Relaxed crystal structures

NaCe(CO3)2 (Pmc21), relaxed in r2SCAN:
{"group": "Pmc2_1", "cell": {"a": 5.15, "b": 6.408, "c": 7.115}, "sites": [["Na", "2a", 0, 0.0223, 0], ["Ce", "2b", 0.5, 0.3645, 0.296], ["C", "2a", 0, 0.4679, 0.9688], ["C", "2b", 0.5, 0.0863, 0.7159], ["O", "2a", 0, 0.355, 0.3852], ["O", "2b", 0.5, 0.2685, 0.6383], ["O", "4c", 0.2185, 0.3789, 0.0051], ["O", "4c", 0.2877, 0.0092, 0.2527]]}

Na2Ba2(CO3)3 (Amm2), relaxed in r2SCAN:
{"group": "Amm2", "cell": {"a": 5.26, "b": 12.149, "c": 7.681}, "sites": [["Ba", "4e", 0.5, 0.2197, 0], ["Na", "2a", 0, 0, 0.8982], ["Na", "2b", 0.5, 0, 0.6057], ["C", "4d", 0, 0.3181, 0.1769], ["C", "2b", 0.5, 0, 0.2339], ["O", "4d", 0, 0.23, 0.0856], ["O", "8f", 0.2129, 0.3632, 0.2232], ["O", "2b", 0.5, 0, 0.064], ["O", "4e", 0.5, 0.0918, 0.3165]]}

NaY(CO3)2 (P-42m), relaxed in r2SCAN:
{"group": "P-42m", "cell": {"a": 7.05, "c": 6.562}, "sites": [["Y", "2e", 0.5, 0, 0], ["Na", "1c", 0, 0, 0.5], ["Na", "1d", 0.5, 0.5, 0], ["C", "4n", 0.2052, 0.2052, 0.1836], ["O", "4n", 0.2838, 0.2838, 0.0215], ["O", "8o", 0.2813, 0.0563, 0.2552]]}

NaY(CO3)2 (P222), relaxed in r2SCAN:
{"group": "P222", "cell": {"a": 7.361, "b": 6.119, "c": 7.294}, "sites": [["Y", "1b", 0.5, 0, 0], ["Y", "1c", 0, 0.5, 0], ["Na", "1d", 0, 0, 0.5], ["Na", "1f", 0.5, 0, 0.5], ["C", "4u", 0.2152, 0.2024, 0.1828], ["O", "4u", 0.258, 0.2598, 0.015], ["O", "4u", 0.3264, 0.0779, 0.2668], ["O", "4u", 0.0675, 0.271, 0.2511]]}

NaY(CO3)2 (P-4m2), relaxed in r2SCAN:
{"group": "P-4m2", "cell": {"a": 4.888, "c": 7.46}, "sites": [["Na", "1a", 0, 0, 0], ["Y", "1d", 0, 0, 0.5], ["C", "2g", 0, 0.5, 0.3246], ["O", "2g", 0, 0.5, 0.5004], ["O", "4j", 0.2706, 0, 0.7553]]}

NaSc(CO3)2 (P-4m2), relaxed in r2SCAN:
{"group": "P-4m2", "cell": {"a": 4.74, "c": 7.227}, "sites": [["Na", "1a", 0, 0, 0], ["Sc", "1d", 0, 0, 0.5], ["C", "2g", 0, 0.5, 0.3413], ["O", "2g", 0, 0.5, 0.5209], ["O", "4j", 0.264, 0, 0.7417]]}

NaY(CO3)2 (P2), relaxed in r2SCAN:
{"group": "P2", "cell": {"a": 7.342, "b": 6.144, "c": 7.186, "beta": 84.78}, "sites": [["Y", "1c", 0.5, 0, 0], ["Y", "1a", 0, 0.5031, 0], ["Na", "1b", 0, 0.9804, 0.5], ["Na", "1d", 0.5, 0.0984, 0.5], ["C", "2e", 0.203, 0.2107, 0.1853], ["C", "2e", 0.769, 0.8007, 0.1859], ["O", "2e", 0.2618, 0.2662, 0.0143], ["O", "2e", 0.7452, 0.7464, 0.0127], ["O", "2e", 0.308, 0.0914, 0.2749], ["O", "2e", 0.6492, 0.9244, 0.2693], ["O", "2e", 0.0461, 0.2737, 0.2521], ["O", "2e", 0.9081, 0.7277, 0.2581]]}

NaY(CO3)2 (I222), relaxed in r2SCAN:
{"group": "I222", "cell": {"a": 7.28, "b": 6.098, "c": 14.541}, "sites": [["Y", "4j", 0, 0.5, 0.2477], ["Na", "2a", 0, 0, 0], ["Na", "2b", 0.5, 0, 0], ["C", "8k", 0.1993, 0.1802, 0.8386], ["O", "8k", 0.2257, 0.2162, 0.7507], ["O", "8k", 0.32, 0.0675, 0.881], ["O", "8k", 0.0583, 0.2632, 0.8764]]}

NaGd(CO3)2 (Pmc21), relaxed in r2SCAN:
{"group": "Pmc2_1", "cell": {"a": 5.072, "b": 6.291, "c": 6.936}, "sites": [["Na", "2a", 0, 0.0228, 0], ["Gd", "2b", 0.5, 0.3652, 0.2993], ["C", "2a", 0, 0.4688, 0.9695], ["C", "2b", 0.5, 0.0839, 0.7147], ["O", "2a", 0, 0.3528, 0.382], ["O", "2b", 0.5, 0.2699, 0.6349], ["O", "4c", 0.2232, 0.3797, 0.0065], ["O", "4c", 0.2861, 0.0142, 0.2528]]}

NaY(CO3)2 (Pmc21), relaxed in r2SCAN:
{"group": "Pmc2_1", "cell": {"a": 5.045, "b": 6.255, "c": 6.85}, "sites": [["Na", "2a", 0, 0.0233, 0], ["Y", "2b", 0.5, 0.3645, 0.3], ["C", "2a", 0, 0.4698, 0.9705], ["C", "2b", 0.5, 0.0828, 0.7142], ["O", "2a", 0, 0.3513, 0.3816], ["O", "2b", 0.5, 0.2702, 0.6337], ["O", "4c", 0.2251, 0.3807, 0.0076], ["O", "4c", 0.2858, 0.0164, 0.2528]]}

NaBi(CO3)2 (I222), relaxed in r2SCAN:
{"group": "I222", "cell": {"a": 7.511, "b": 6.255, "c": 14.74}, "sites": [["Bi", "4j", 0, 0.5, 0.2438], ["Na", "2a", 0, 0, 0], ["Na", "2b", 0.5, 0, 0], ["C", "8k", 0.204, 0.1868, 0.8469], ["O", "8k", 0.2496, 0.2429, 0.7642], ["O", "8k", 0.3009, 0.0589, 0.891], ["O", "8k", 0.0601, 0.2681, 0.879]]}

NaBi(CO3)2 (P-42m), relaxed in r2SCAN:
{"group": "P-42m", "cell": {"a": 7.259, "c": 6.577}, "sites": [["Bi", "2e", 0.5, 0, 0], ["Na", "1c", 0, 0, 0.5], ["Na", "1d", 0.5, 0.5, 0], ["C", "4n", 0.2022, 0.2022, 0.1888], ["O", "4n", 0.2878, 0.2878, 0.0398], ["O", "8o", 0.2702, 0.0529, 0.2569]]}
